Relaxed structures from a DFT study of Fe on Au's site at the intrinsic stacking fault on (111) in Au (Fm-3m)

They can include metastable forms and reference structures, such as a clean host or a free molecule. Learned potentials proposed many of the starting structures, and made any amorphous part.

A guest at one site (Au131Fe, net moment 3.3 μB), relaxed in r2SCAN:
132
Lattice="8.7494 -5.0515 0 0 10.1029 0 0 0 26.2413" pbc="T T T"
Au 2.916 0.026 0.037
Au 1.481 2.513 0.037
Au 4.352 2.513 0.037
Au 5.833 -3.368 2.361
Au 1.477 -0.809 2.361
Au 4.356 -0.809 2.361
Au 7.291 -0.842 2.361
Au 0.037 1.684 2.361
Fe 2.916 1.684 2.361
Au 5.795 1.684 2.361
Au 1.477 4.177 2.361
Au 4.356 4.177 2.361
Au 7.291 4.21 2.361
Au 0 6.735 2.361
Au 2.916 6.735 2.361
Au 7.296 -4.206 4.735
Au 5.828 -1.681 4.735
Au 8.739 -1.678 4.743
Au 7.286 0.845 4.735
Au 1.481 0.855 4.684
Au 4.352 0.855 4.684
Au 2.916 3.342 4.684
Au 5.844 3.374 4.743
Au 1.458 5.887 4.735
Au 4.375 5.887 4.735
Au 0.005 8.422 4.735
Au 2.916 8.407 4.743
Au 4.375 -2.527 7.121
Au 7.29 -2.526 7.121
Au 0.006 0.003 7.107
Au 2.916 0.005 7.098
Au 5.827 0.003 7.107
Au 1.462 2.523 7.098
Au 4.37 2.523 7.098
Au 7.292 2.526 7.121
Au 2.916 5.045 7.107
Au -0.001 5.052 7.121
Au 5.834 5.052 7.121
Au 1.458 7.576 7.121
Au 5.833 -3.368 9.503
Au 1.46 -0.84 9.494
Au 4.373 -0.84 9.494
Au 7.29 -0.841 9.502
Au 0.002 1.684 9.494
Au 2.916 1.684 9.49
Au 5.83 1.684 9.494
Au 1.459 4.207 9.494
Au 4.374 4.207 9.494
Au 7.292 4.21 9.502
Au 0 6.735 9.503
Au 2.916 6.734 9.502
Au 7.292 -4.209 11.893
Au 2.916 -1.682 11.892
Au 5.832 -1.683 11.893
Au 1.459 0.842 11.889
Au 4.374 0.842 11.889
Au 7.29 0.842 11.893
Au 0.001 3.367 11.892
Au 2.916 3.367 11.889
Au 5.832 3.367 11.892
Au 1.458 5.892 11.893
Au 4.374 5.892 11.893
Au 0.001 8.42 11.893
Au 5.833 -3.368 14.301
Au 1.458 -0.841 14.301
Au 4.375 -0.841 14.301
Au 7.292 -0.842 14.3
Au 0.001 1.683 14.301
Au 2.916 1.684 14.298
Au 5.832 1.683 14.301
Au 1.459 4.209 14.301
Au 4.374 4.209 14.301
Au 7.29 4.209 14.3
Au 0 6.735 14.301
Au 2.916 6.736 14.3
Au 7.291 -4.21 16.695
Au 2.916 -1.683 16.694
Au 5.834 -1.683 16.695
Au 1.46 0.843 16.696
Au 4.373 0.843 16.696
Au 7.291 0.841 16.695
Au 0.001 3.367 16.694
Au 2.916 3.366 16.696
Au 5.832 3.367 16.694
Au 1.459 5.894 16.695
Au 4.374 5.894 16.695
Au -0.001 8.42 16.695
Au 4.375 -2.524 19.078
Au 7.293 -2.527 19.078
Au 0.001 0.001 19.078
Au 2.916 0.001 19.083
Au 5.832 0.001 19.078
Au 1.459 2.525 19.083
Au 4.374 2.525 19.083
Au 7.289 2.525 19.078
Au 0.002 5.05 19.078
Au 2.916 5.05 19.078
Au 5.831 5.05 19.078
Au 1.458 7.579 19.078
Au 5.833 -3.368 21.457
Au 1.459 -0.839 21.468
Au 4.374 -0.839 21.468
Au 7.293 -0.843 21.459
Au 0.002 1.683 21.468
Au 2.916 1.684 21.472
Au 5.83 1.683 21.468
Au 1.46 4.208 21.468
Au 4.373 4.208 21.468
Au 7.29 4.209 21.459
Au 0 6.735 21.457
Au 2.916 6.737 21.459
Au 7.29 -4.21 23.84
Au 5.834 -1.685 23.84
Au 7.292 0.842 23.84
Au 1.458 5.894 23.84
Au 4.375 5.894 23.84
Au -0.001 8.418 23.84
Au 2.916 -1.678 23.855
Au 1.462 0.844 23.864
Au 4.37 0.844 23.864
Au 0.005 3.365 23.855
Au 2.916 3.363 23.864
Au 5.827 3.365 23.855
Au 4.375 -2.52 26.227
Au 7.296 -2.529 26.227
Au 5.844 -0.006 26.219
Au 7.286 2.522 26.227
Au 0.005 5.049 26.227
Au 5.827 5.049 26.227
Au 8.738 5.045 26.219
Au 2.916 5.064 26.219
Au 1.458 7.583 26.227

A guest at one site (Au131Fe, net moment 3.3 μB), relaxed in r2SCAN:
132
Lattice="8.7494 -5.0515 0 0 10.1029 0 0 0 26.2413" pbc="T T T"
Au 5.833 -3.368 2.363
Au 1.458 -0.842 2.366
Au 4.374 -0.842 2.362
Au 7.292 -0.842 2.363
Au 0 1.684 2.366
Au 2.916 1.684 2.366
Au 5.832 1.683 2.363
Au 1.458 4.209 2.362
Au 4.374 4.209 2.363
Au 7.292 4.21 2.362
Au 0 6.736 2.363
Au 2.917 6.736 2.363
Au 7.291 -4.209 4.748
Au 5.831 -1.683 4.744
Au 8.748 -1.684 4.748
Au 1.458 0.842 4.748
Au 4.375 0.843 4.748
Au 7.291 0.842 4.745
Au 2.918 3.368 4.748
Au 5.835 3.369 4.744
Au 1.458 5.892 4.744
Au 4.375 5.893 4.745
Au 0.001 8.418 4.748
Au 2.916 8.418 4.748
Au 4.375 -2.527 7.128
Au 7.294 -2.528 7.134
Au 0.001 0 7.132
Au 2.916 0 7.132
Au 5.834 0 7.128
Au 1.458 2.525 7.132
Au 4.372 2.524 7.134
Au 7.29 2.525 7.128
Au 0 5.052 7.128
Au 2.917 5.052 7.128
Au 5.832 5.051 7.128
Au 1.458 7.581 7.134
Au 5.84 -3.372 9.515
Au 1.458 -0.814 9.538
Au 4.386 -0.848 9.504
Au 7.299 -0.846 9.515
Au 0.024 1.67 9.538
Au 2.892 1.67 9.538
Au 5.826 1.679 9.515
Au 1.458 4.222 9.504
Au 4.367 4.205 9.515
Au 7.28 4.203 9.504
Au 0 6.744 9.515
Au 2.917 6.744 9.515
Au 7.353 -4.216 11.897
Au 5.839 -1.687 11.896
Au 2.891 -1.627 11.897
Fe 1.458 0.842 11.908
Au 4.313 0.835 11.897
Au 7.291 0.842 11.895
Au 0.037 3.317 11.897
Au 2.88 3.317 11.897
Au 5.827 3.364 11.896
Au 1.458 5.901 11.896
Au 4.375 5.893 11.895
Au 0.025 8.476 11.897
Au 1.458 -0.816 14.27
Au 4.387 -0.849 14.304
Au 7.299 -0.845 14.291
Au 0.022 1.671 14.27
Au 2.894 1.671 14.27
Au 5.826 1.679 14.291
Au 8.748 1.692 14.291
Au 1.458 4.224 14.304
Au 4.367 4.206 14.291
Au 7.278 4.202 14.304
Au 2.917 6.744 14.291
Au 5.84 6.73 14.291
Au 7.293 -4.208 16.686
Au 2.914 -1.683 16.686
Au 5.835 -1.685 16.687
Au 1.458 0.842 16.693
Au 4.372 0.844 16.686
Au 7.291 0.842 16.683
Au 0 3.365 16.686
Au 2.917 3.365 16.686
Au 5.831 3.367 16.687
Au 1.458 5.895 16.687
Au 4.375 5.893 16.683
Au 0.003 8.42 16.686
Au 4.377 -2.527 19.069
Au 7.291 -2.526 19.07
Au 2.918 -0.001 19.072
Au 5.835 -0.001 19.069
Au 1.458 2.527 19.072
Au 4.375 2.526 19.07
Au 7.289 2.525 19.069
Au 0 5.054 19.069
Au 2.917 5.054 19.069
Au 5.831 5.05 19.069
Au 8.748 5.051 19.072
Au 1.458 7.577 19.07
Au 5.834 -3.369 21.453
Au 1.458 -0.842 21.453
Au 4.375 -0.842 21.452
Au 7.293 -0.842 21.453
Au 0 1.684 21.453
Au 2.917 1.684 21.453
Au 5.832 1.682 21.453
Au 1.458 4.21 21.452
Au 4.373 4.21 21.453
Au 7.291 4.209 21.452
Au -0.001 6.737 21.453
Au 2.917 6.737 21.453
Au 2.918 -1.683 23.837
Au 5.834 -1.684 23.836
Au 1.458 0.842 23.835
Au 4.375 0.841 23.837
Au 7.291 0.842 23.837
Au 0.001 3.368 23.837
Au 2.915 3.368 23.837
Au 5.832 3.367 23.836
Au 8.748 3.368 23.837
Au 1.458 5.894 23.836
Au 4.375 5.893 23.837
Au 7.291 5.892 23.837
Au 4.374 -2.526 26.221
Au 7.292 -2.526 26.22
Au 0.001 0.001 26.221
Au 2.915 0.001 26.221
Au 5.833 0 26.221
Au 1.458 2.524 26.221
Au 4.374 2.525 26.22
Au 7.291 2.526 26.221
Au 0 5.051 26.221
Au 2.917 5.051 26.221
Au 5.833 5.052 26.221
Au 1.458 7.578 26.22

A guest at one site (Au131Fe, net moment 3.3 μB), relaxed in r2SCAN:
132
Lattice="8.7494 -5.0515 0 0 10.1029 0 0 0 26.2413" pbc="T T T"
Au 5.833 -3.368 2.362
Au 1.459 -0.839 2.372
Au 4.374 -0.839 2.372
Au 7.293 -0.843 2.363
Au 0.002 1.683 2.372
Au 2.916 1.684 2.376
Au 5.83 1.683 2.372
Au 1.46 4.208 2.372
Au 4.373 4.208 2.372
Au 7.29 4.209 2.363
Au 0 6.735 2.362
Au 2.916 6.737 2.363
Au 7.29 -4.21 4.745
Au 5.834 -1.685 4.745
Au 7.292 0.842 4.745
Au 1.458 5.894 4.745
Au 4.375 5.894 4.745
Au -0.001 8.418 4.745
Au 2.916 -1.677 4.759
Au 1.462 0.844 4.769
Au 4.37 0.844 4.769
Au 0.006 3.364 4.759
Au 2.916 3.363 4.769
Au 5.827 3.364 4.759
Au 4.375 -2.52 7.131
Au 7.296 -2.529 7.131
Au 5.844 -0.006 7.123
Au 7.286 2.522 7.131
Au 0.005 5.049 7.131
Au 5.827 5.049 7.131
Au 8.738 5.045 7.123
Au 2.916 5.064 7.123
Au 1.458 7.583 7.131
Au 2.916 0.026 7.183
Au 1.481 2.513 7.183
Au 4.352 2.513 7.183
Au 5.833 -3.368 9.504
Au 1.477 -0.809 9.505
Au 4.356 -0.809 9.505
Au 7.293 -0.843 9.505
Au 0.038 1.683 9.505
Fe 2.916 1.684 9.502
Au 5.795 1.683 9.505
Au 1.478 4.177 9.505
Au 4.355 4.177 9.505
Au 7.29 4.209 9.505
Au 0 6.735 9.504
Au 2.916 6.737 9.505
Au 1.481 0.855 11.838
Au 4.352 0.855 11.838
Au 2.916 3.341 11.838
Au 7.296 -4.207 11.888
Au 5.828 -1.681 11.888
Au 8.74 -1.678 11.9
Au 7.286 0.845 11.888
Au 5.843 3.373 11.9
Au 1.458 5.888 11.888
Au 4.375 5.888 11.888
Au 0.005 8.422 11.888
Au 2.916 8.408 11.9
Au 5.833 -3.368 14.296
Au 1.457 -0.837 14.288
Au 4.376 -0.837 14.288
Au 7.29 -0.841 14.296
Au 0.003 1.681 14.288
Au 2.916 1.684 14.271
Au 5.83 1.681 14.288
Au 1.463 4.208 14.288
Au 4.37 4.208 14.288
Au 7.293 4.21 14.296
Au 0 6.735 14.296
Au 2.916 6.734 14.296
Au 7.292 -4.209 16.689
Au 2.916 -1.684 16.684
Au 5.832 -1.684 16.689
Au 1.461 0.843 16.681
Au 4.372 0.843 16.681
Au 7.29 0.843 16.689
Au 0 3.368 16.684
Au 2.916 3.365 16.681
Au 5.833 3.368 16.684
Au 1.458 5.892 16.689
Au 4.375 5.892 16.689
Au 0.001 8.419 16.689
Au 4.375 -2.525 19.072
Au 7.292 -2.526 19.072
Au 0.001 0.001 19.069
Au 2.916 0 19.067
Au 5.832 0.001 19.069
Au 1.458 2.526 19.067
Au 4.375 2.526 19.067
Au 7.29 2.525 19.072
Au 0.001 5.051 19.072
Au 2.916 5.05 19.069
Au 5.832 5.051 19.072
Au 1.458 7.578 19.072
Au 5.833 -3.368 21.456
Au 1.458 -0.841 21.455
Au 4.375 -0.841 21.455
Au 7.291 -0.842 21.454
Au 0.001 1.683 21.455
Au 2.916 1.684 21.451
Au 5.832 1.683 21.455
Au 1.459 4.209 21.455
Au 4.374 4.209 21.455
Au 7.291 4.21 21.454
Au 0 6.735 21.456
Au 2.916 6.735 21.454
Au 7.291 -4.21 23.839
Au 2.916 -1.683 23.838
Au 5.833 -1.683 23.839
Au 1.46 0.843 23.84
Au 4.373 0.843 23.84
Au 7.291 0.841 23.839
Au 0.001 3.367 23.838
Au 2.916 3.366 23.84
Au 5.832 3.367 23.838
Au 1.459 5.894 23.839
Au 4.374 5.894 23.839
Au 0 8.42 23.839
Au 4.375 -2.524 26.223
Au 7.293 -2.527 26.223
Au 0.001 0.001 26.224
Au 2.916 0.001 26.228
Au 5.832 0.001 26.224
Au 1.459 2.525 26.228
Au 4.374 2.525 26.228
Au 7.289 2.525 26.223
Au 0.002 5.05 26.223
Au 2.916 5.05 26.224
Au 5.831 5.05 26.223
Au 1.458 7.579 26.223

A guest at one site (Au131Fe, net moment 3.3 μB), relaxed in r2SCAN:
132
Lattice="8.7494 -5.0515 0 0 10.1029 0 0 0 26.2413" pbc="T T T"
Au 5.838 -3.371 2.377
Au 1.454 -0.839 2.387
Au 4.376 -0.842 2.363
Au 7.291 -0.841 2.363
Au 0 1.679 2.387
Au 2.911 1.681 2.377
Au 5.832 1.683 2.363
Au 1.458 4.211 2.363
Au 4.374 4.209 2.363
Au 7.295 4.212 2.387
Au 0 6.742 2.377
Au 2.917 6.735 2.363
Au 2.927 -1.69 4.741
Au 5.838 -1.686 4.749
Au 4.37 0.838 4.749
Au 7.291 0.848 4.749
Au 0 3.38 4.741
Au 2.911 3.365 4.749
Au 5.822 3.361 4.741
Au 1.459 5.899 4.749
Au 4.38 5.89 4.749
Au 7.314 -4.222 4.801
Au 1.436 0.829 4.801
Au 0 8.445 4.801
Au 7.31 -2.558 7.124
Au 4.375 -2.526 7.123
Fe 0 0 7.126
Au 2.879 0 7.124
Au 5.833 0 7.123
Au 1.439 2.493 7.124
Au 4.374 2.526 7.123
Au 7.31 2.558 7.124
Au 0 5.052 7.123
Au 2.916 5.051 7.123
Au 5.871 5.051 7.124
Au 1.44 7.61 7.124
Au 1.436 -0.829 9.449
Au 0 1.658 9.449
Au 7.313 4.222 9.449
Au 5.822 -3.362 9.506
Au 4.37 -0.839 9.497
Au 7.291 -0.847 9.497
Au 2.927 1.69 9.506
Au 5.838 1.686 9.497
Au 1.459 4.204 9.497
Au 4.379 4.213 9.497
Au 0 6.723 9.506
Au 2.912 6.738 9.497
Au 7.296 -4.212 11.871
Au 2.912 -1.681 11.879
Au 5.834 -1.683 11.894
Au 1.454 0.839 11.871
Au 4.375 0.841 11.894
Au 7.29 0.842 11.894
Au 0 3.363 11.879
Au 2.916 3.368 11.894
Au 5.837 3.37 11.879
Au 1.459 5.894 11.894
Au 4.375 5.893 11.894
Au 0 8.424 11.871
Au 5.835 -3.369 14.294
Au 1.458 -0.842 14.288
Au 4.375 -0.843 14.297
Au 7.292 -0.841 14.297
Au 0 1.683 14.288
Au 2.914 1.682 14.294
Au 5.832 1.684 14.297
Au 1.457 4.21 14.297
Au 4.375 4.208 14.297
Au 7.292 4.21 14.288
Au 0 6.738 14.294
Au 2.918 6.736 14.297
Au 7.292 -4.21 16.687
Au 2.915 -1.683 16.687
Au 5.834 -1.684 16.691
Au 1.458 0.842 16.687
Au 4.374 0.841 16.691
Au 7.291 0.843 16.691
Au 0 3.366 16.687
Au 2.915 3.367 16.691
Au 5.834 3.368 16.687
Au 1.458 5.895 16.691
Au 4.376 5.893 16.691
Au 0 8.42 16.687
Au 4.375 -2.526 19.072
Au 7.292 -2.526 19.074
Au 0 0 19.07
Au 2.915 -0.001 19.074
Au 5.833 0 19.074
Au 1.457 2.525 19.074
Au 4.375 2.526 19.072
Au 7.291 2.527 19.074
Au 0 5.052 19.072
Au 2.916 5.051 19.074
Au 5.834 5.051 19.074
Au 1.458 7.578 19.074
Au 5.834 -3.368 21.457
Au 1.457 -0.841 21.459
Au 4.375 -0.843 21.457
Au 7.292 -0.842 21.457
Au 0 1.682 21.459
Au 2.916 1.683 21.457
Au 5.832 1.684 21.457
Au 1.458 4.21 21.457
Au 4.375 4.209 21.457
Au 7.293 4.21 21.459
Au 0 6.736 21.457
Au 2.917 6.736 21.457
Au 7.292 -4.21 23.846
Au 2.915 -1.683 23.841
Au 5.835 -1.685 23.841
Au 1.458 0.842 23.846
Au 4.373 0.841 23.841
Au 7.291 0.844 23.841
Au 0 3.366 23.841
Au 2.915 3.366 23.841
Au 5.834 3.368 23.841
Au 1.458 5.896 23.841
Au 4.377 5.892 23.841
Au 0 8.42 23.846
Au 4.376 -2.527 26.222
Au 7.293 -2.527 26.231
Au 0 0 26.235
Au 2.914 -0.001 26.231
Au 5.833 0 26.221
Au 1.456 2.524 26.231
Au 4.373 2.525 26.222
Au 7.292 2.528 26.231
Au 0 5.053 26.222
Au 2.916 5.051 26.221
Au 5.835 5.051 26.231
Au 1.458 7.58 26.231

A guest at one site (Au131Fe, net moment 3.3 μB), relaxed in r2SCAN:
132
Lattice="8.7494 -5.0515 0 0 10.1029 0 0 0 26.2413" pbc="T T T"
Au 1.436 -0.829 2.303
Au 0 1.658 2.303
Au 7.313 4.222 2.303
Au 5.822 -3.361 2.362
Au 4.37 -0.838 2.353
Au 7.291 -0.848 2.353
Au 2.927 1.69 2.362
Au 5.838 1.686 2.353
Au 1.459 4.204 2.353
Au 4.38 4.213 2.353
Au 0 6.723 2.362
Au 2.911 6.738 2.353
Au 7.295 -4.212 4.716
Au 2.911 -1.681 4.726
Au 5.832 -1.683 4.74
Au 1.454 0.84 4.716
Au 4.376 0.842 4.74
Au 7.291 0.841 4.74
Au 0 3.361 4.726
Au 2.917 3.368 4.74
Au 5.838 3.371 4.726
Au 1.459 5.892 4.74
Au 4.374 5.894 4.74
Au 0 8.424 4.716
Au 4.373 -2.525 7.121
Au 7.292 -2.528 7.112
Au 0 0 7.108
Au 2.914 0.001 7.112
Au 5.833 0 7.122
Au 1.458 2.523 7.112
Au 4.376 2.526 7.121
Au 7.293 2.528 7.112
Au 0 5.05 7.121
Au 2.916 5.051 7.122
Au 5.835 5.052 7.112
Au 1.456 7.579 7.112
Au 5.834 -3.368 9.501
Au 1.458 -0.842 9.497
Au 4.373 -0.841 9.501
Au 7.291 -0.844 9.501
Au 0 1.683 9.497
Au 2.916 1.683 9.501
Au 5.835 1.685 9.501
Au 1.458 4.208 9.501
Au 4.376 4.211 9.501
Au 7.292 4.21 9.497
Au 0 6.736 9.501
Au 2.915 6.736 9.501
Au 7.292 -4.21 11.894
Au 2.916 -1.683 11.895
Au 5.833 -1.684 11.895
Au 1.457 0.841 11.894
Au 4.374 0.842 11.895
Au 7.292 0.842 11.895
Au 0 3.367 11.895
Au 2.917 3.367 11.895
Au 5.834 3.368 11.895
Au 1.458 5.893 11.895
Au 4.375 5.894 11.895
Au 0 8.42 11.894
Au 5.834 -3.368 14.303
Au 1.457 -0.841 14.304
Au 4.374 -0.842 14.303
Au 7.292 -0.842 14.303
Au 0 1.682 14.304
Au 2.916 1.683 14.303
Au 5.833 1.684 14.303
Au 1.458 4.21 14.303
Au 4.375 4.209 14.303
Au 7.292 4.21 14.304
Au 0 6.736 14.303
Au 2.917 6.736 14.303
Au 7.292 -4.21 16.702
Au 2.916 -1.683 16.697
Au 5.835 -1.685 16.697
Au 1.458 0.842 16.702
Au 4.373 0.841 16.697
Au 7.291 0.844 16.697
Au 0 3.367 16.697
Au 2.915 3.367 16.697
Au 5.834 3.368 16.697
Au 1.458 5.895 16.697
Au 4.376 5.892 16.697
Au 0 8.42 16.702
Au 4.376 -2.526 19.078
Au 7.293 -2.528 19.086
Au 0 0 19.09
Au 2.914 -0.001 19.086
Au 5.833 0 19.076
Au 1.456 2.524 19.086
Au 4.373 2.525 19.078
Au 7.292 2.528 19.086
Au 0 5.053 19.078
Au 2.916 5.051 19.076
Au 5.835 5.051 19.086
Au 1.458 7.58 19.086
Au 5.838 -3.371 21.473
Au 1.454 -0.84 21.483
Au 4.376 -0.842 21.459
Au 7.291 -0.841 21.459
Au 0 1.679 21.483
Au 2.911 1.681 21.473
Au 5.832 1.683 21.459
Au 1.459 4.211 21.459
Au 4.374 4.209 21.459
Au 7.295 4.212 21.483
Au 0 6.742 21.473
Au 2.917 6.734 21.459
Au 2.927 -1.69 23.837
Au 5.838 -1.686 23.845
Au 4.37 0.838 23.845
Au 7.291 0.848 23.845
Au 0 3.38 23.837
Au 2.911 3.365 23.845
Au 5.822 3.361 23.837
Au 1.459 5.899 23.845
Au 4.38 5.89 23.845
Au 7.313 -4.222 23.896
Au 1.436 0.829 23.896
Au 0 8.445 23.896
Au 7.31 -2.558 26.22
Au 4.375 -2.526 26.22
Fe 0 0 26.22
Au 2.879 0 26.22
Au 5.833 0 26.22
Au 1.439 2.493 26.22
Au 4.375 2.526 26.22
Au 7.31 2.558 26.22
Au 0 5.051 26.22
Au 2.916 5.051 26.22
Au 5.87 5.051 26.22
Au 1.439 7.61 26.22
